Relaxed structures: Fm-3m NdSe(100) on Imma BaPbO3(100)

6 cells of NdSe(100) on 2 of BaPbO3(100), with [011] along [010]; the film is strained by +1.0% and −3.3% in the plane and +0.4% along its normal. The learned potential PET-MAD placed the film on the substrate, for up to three pairs of terminations. DFT then relaxed up to 6 Å on each side of the interface, with the rest of the substrate held and the rest of the film rigid, and the same atoms of each slab alone.

The interface (32 Ba, 24 Nd, 96 O, 32 Pb and 24 Se atoms), relaxed in r2SCAN+rVV10:
208
Lattice="0 8.5071 0 -12.2204 0 0 0 0 50.4" pbc="T T F"
O -11.039 0.002 7.224
O -4.928 0.002 7.224
O -7.302 4.258 7.217
O -1.192 4.258 7.217
Ba -6.144 2.015 8.34
Ba -0.034 2.015 8.34
Ba -12.188 6.27 8.345
Ba -6.078 6.27 8.345
Pb -8.975 4.192 8.391
Pb -2.865 4.192 8.391
Pb -9.358 8.446 8.393
Pb -3.247 8.446 8.393
O -8.826 2.021 8.467
O -2.716 2.021 8.467
O -9.495 6.283 8.473
O -3.385 6.283 8.473
O -10.794 3.952 9.567
O -4.684 3.952 9.567
O -7.536 8.206 9.579
O -1.425 8.206 9.579
O -10.55 0.245 10.132
O -4.44 0.245 10.132
O -7.778 4.495 10.129
O -1.667 4.495 10.129
O -6.494 2.101 11.325
O -0.384 2.101 11.325
O -11.831 6.352 11.323
O -5.721 6.352 11.323
Ba -9.186 2.154 11.404
Ba -3.076 2.154 11.404
Pb -12.212 4.229 11.387
Pb -6.102 4.229 11.387
Ba -9.144 6.407 11.403
Ba -3.034 6.407 11.403
Pb -6.12 8.483 11.384
Pb -0.009 8.483 11.384
O -10.693 0.311 12.905
O -4.583 0.311 12.905
O -10.693 3.943 12.905
O -4.583 3.943 12.905
O -7.638 4.564 12.905
O -1.528 4.564 12.905
O -7.638 8.196 12.905
O -1.528 8.196 12.905
Pb -9.165 0 14.412
Pb -3.055 0 14.412
Ba -12.193 2.127 14.412
O -8.759 2.127 14.412
Ba -6.083 2.127 14.412
O -2.649 2.127 14.412
Pb -9.165 4.253 14.412
Pb -3.055 4.253 14.412
O -9.572 6.38 14.412
Ba -6.137 6.38 14.412
O -3.462 6.38 14.412
Ba -0.027 6.38 14.412
O -10.693 0.311 15.92
O -4.583 0.311 15.92
O -10.693 3.943 15.92
O -4.583 3.943 15.92
O -7.638 4.564 15.92
O -1.528 4.564 15.92
O -7.638 8.196 15.92
O -1.528 8.196 15.92
Pb -6.11 0 17.427
Pb 0 0 17.427
Ba -9.192 2.127 17.427
O -6.517 2.127 17.427
Ba -3.082 2.127 17.427
O -0.406 2.127 17.427
Pb -6.11 4.253 17.427
Pb 0 4.253 17.427
O -11.814 6.38 17.427
Ba -9.138 6.38 17.427
O -5.704 6.38 17.427
Ba -3.028 6.38 17.427
O -10.693 0.311 18.934
O -4.583 0.311 18.934
O -10.693 3.943 18.934
O -4.583 3.943 18.934
O -7.638 4.564 18.934
O -1.528 4.564 18.934
O -7.638 8.196 18.934
O -1.528 8.196 18.934
Pb -9.165 0 20.441
Pb -3.055 0 20.441
Ba -12.193 2.127 20.441
O -8.759 2.127 20.441
Ba -6.083 2.127 20.441
O -2.649 2.127 20.441
Pb -9.165 4.253 20.441
Pb -3.055 4.253 20.441
O -9.572 6.38 20.441
Ba -6.137 6.38 20.441
O -3.462 6.38 20.441
Ba -0.027 6.38 20.441
O -10.693 0.311 21.948
O -4.583 0.311 21.948
O -10.693 3.943 21.948
O -4.583 3.943 21.948
O -7.638 4.564 21.948
O -1.528 4.564 21.948
O -7.638 8.196 21.948
O -1.528 8.196 21.948
Pb -6.11 0 23.455
Pb 0 0 23.455
Ba -9.192 2.127 23.455
O -6.517 2.127 23.455
Ba -3.082 2.127 23.455
O -0.406 2.127 23.455
Pb -6.11 4.253 23.455
Pb 0 4.253 23.455
O -11.814 6.38 23.455
Ba -9.138 6.38 23.455
O -5.704 6.38 23.455
Ba -3.028 6.38 23.455
O -10.693 0.311 24.962
O -4.583 0.311 24.962
O -10.693 3.943 24.962
O -4.583 3.943 24.962
O -7.638 4.564 24.962
O -1.528 4.564 24.962
O -7.638 8.196 24.962
O -1.528 8.196 24.962
Ba -6.132 2.126 26.34
Ba -12.128 2.169 26.294
Ba -12.219 6.379 26.325
Ba -6.17 6.374 26.4
Pb -9.161 0.026 26.47
O -8.858 2.145 26.47
Pb -9.16 4.248 26.485
Pb -3.058 4.234 26.466
Pb -3.058 8.487 26.459
O -2.542 2.116 26.641
O -3.533 6.342 26.554
O -9.473 6.383 26.602
O -1.547 7.917 27.936
O -10.679 0.257 28.038
O -4.567 0.41 28.033
O -4.597 3.83 28.056
O -7.671 4.256 28.117
O -1.499 4.536 28.141
O -7.656 8.476 28.096
O -10.725 4.149 28.163
O -5.818 6.364 29.214
Ba -9.13 6.371 29.324
Pb -0.175 0.312 29.36
Ba -3.06 2.154 29.396
Ba -3.142 6.357 29.378
Ba -9.091 2.081 29.505
Pb -6.052 4.274 29.574
Pb -6.027 8.473 29.552
Pb -0.01 4.527 29.652
O -11.687 6.957 30.382
O -3.069 4.173 31.104
O -3.032 8.476 31.074
O -8.94 8.141 31.265
O -11.068 1.823 31.375
O -9.178 4.216 31.357
O -7.212 2.007 31.541
Nd -10.945 8.218 32.217
Nd -7.323 0.121 32.647
Nd -10.971 3.662 32.552
Nd -7.399 3.858 32.639
Nd -3.027 8.337 33.124
Nd -3.05 4.12 33.16
Se -5.213 6.23 33.618
Se -0.93 6.17 33.682
Se -1.048 1.927 33.829
Se -5.019 1.971 33.877
Se -9.206 6.204 33.901
Se -9.207 1.882 34.063
Nd -5.112 6.208 36.589
Nd -0.992 6.204 36.595
Nd -1.018 1.948 36.699
Nd -5.078 1.952 36.739
Se -3.05 4.101 36.746
Nd -9.165 6.208 36.662
Se -3.05 8.308 36.744
Nd -9.16 1.952 36.849
Se -11.204 4.076 36.793
Se -7.118 4.081 36.778
Se -11.206 8.331 36.81
Se -7.117 8.332 36.783
Se -9.161 1.952 39.748
Se -5.088 1.952 39.748
Se -1.014 1.952 39.748
Se -9.161 6.206 39.748
Se -5.088 6.206 39.748
Se -1.014 6.206 39.748
Nd -11.198 4.078 39.787
Nd -7.125 4.078 39.787
Nd -3.052 4.078 39.787
Nd -11.198 8.332 39.787
Nd -7.125 8.332 39.787
Nd -3.052 8.332 39.787
Nd -9.162 1.956 42.668
Nd -5.088 1.956 42.668
Nd -1.015 1.956 42.668
Nd -9.162 6.21 42.668
Nd -5.088 6.21 42.668
Nd -1.015 6.21 42.668
Se -11.197 4.083 43.002
Se -7.123 4.083 43.002
Se -3.05 4.083 43.002
Se -11.197 8.336 43.002
Se -7.123 8.336 43.002
Se -3.05 8.336 43.002

The strained slab of Fm-3m NdSe(100) alone (24 Nd and 24 Se atoms), relaxed in r2SCAN+rVV10:
48
Lattice="0 8.5071 0 -12.2204 0 0 0 0 23.04" pbc="T T F"
Se -9.148 1.946 6.883
Se -5.075 1.946 6.884
Se -1.001 1.946 6.884
Se -9.148 6.2 6.883
Se -5.075 6.2 6.884
Se -1.001 6.2 6.884
Nd -11.185 4.073 7.289
Nd -7.111 4.073 7.289
Nd -3.038 4.073 7.289
Nd -11.185 8.327 7.289
Nd -7.111 8.327 7.289
Nd -3.038 8.327 7.289
Nd -9.148 1.943 9.962
Nd -5.075 1.943 9.963
Nd -1.001 1.943 9.963
Nd -9.148 6.197 9.962
Nd -5.075 6.197 9.963
Nd -1 6.197 9.963
Se -11.184 4.07 10.143
Se -7.111 4.07 10.143
Se -3.038 4.07 10.143
Se -11.184 8.324 10.143
Se -7.111 8.323 10.143
Se -3.038 8.323 10.143
Se -9.146 1.94 13.019
Se -5.073 1.94 13.019
Se -1 1.94 13.019
Se -9.146 6.193 13.019
Se -5.073 6.193 13.019
Se -1 6.193 13.019
Nd -11.184 4.066 13.058
Nd -7.11 4.066 13.058
Nd -3.037 4.066 13.058
Nd -11.184 8.319 13.058
Nd -7.11 8.319 13.058
Nd -3.037 8.319 13.058
Nd -9.147 1.944 15.939
Nd -5.073 1.944 15.939
Nd -1 1.944 15.939
Nd -9.147 6.197 15.939
Nd -5.073 6.197 15.939
Nd -1 6.197 15.939
Se -11.182 4.07 16.273
Se -7.109 4.07 16.273
Se -3.035 4.07 16.273
Se -11.182 8.324 16.273
Se -7.109 8.324 16.273
Se -3.035 8.324 16.273
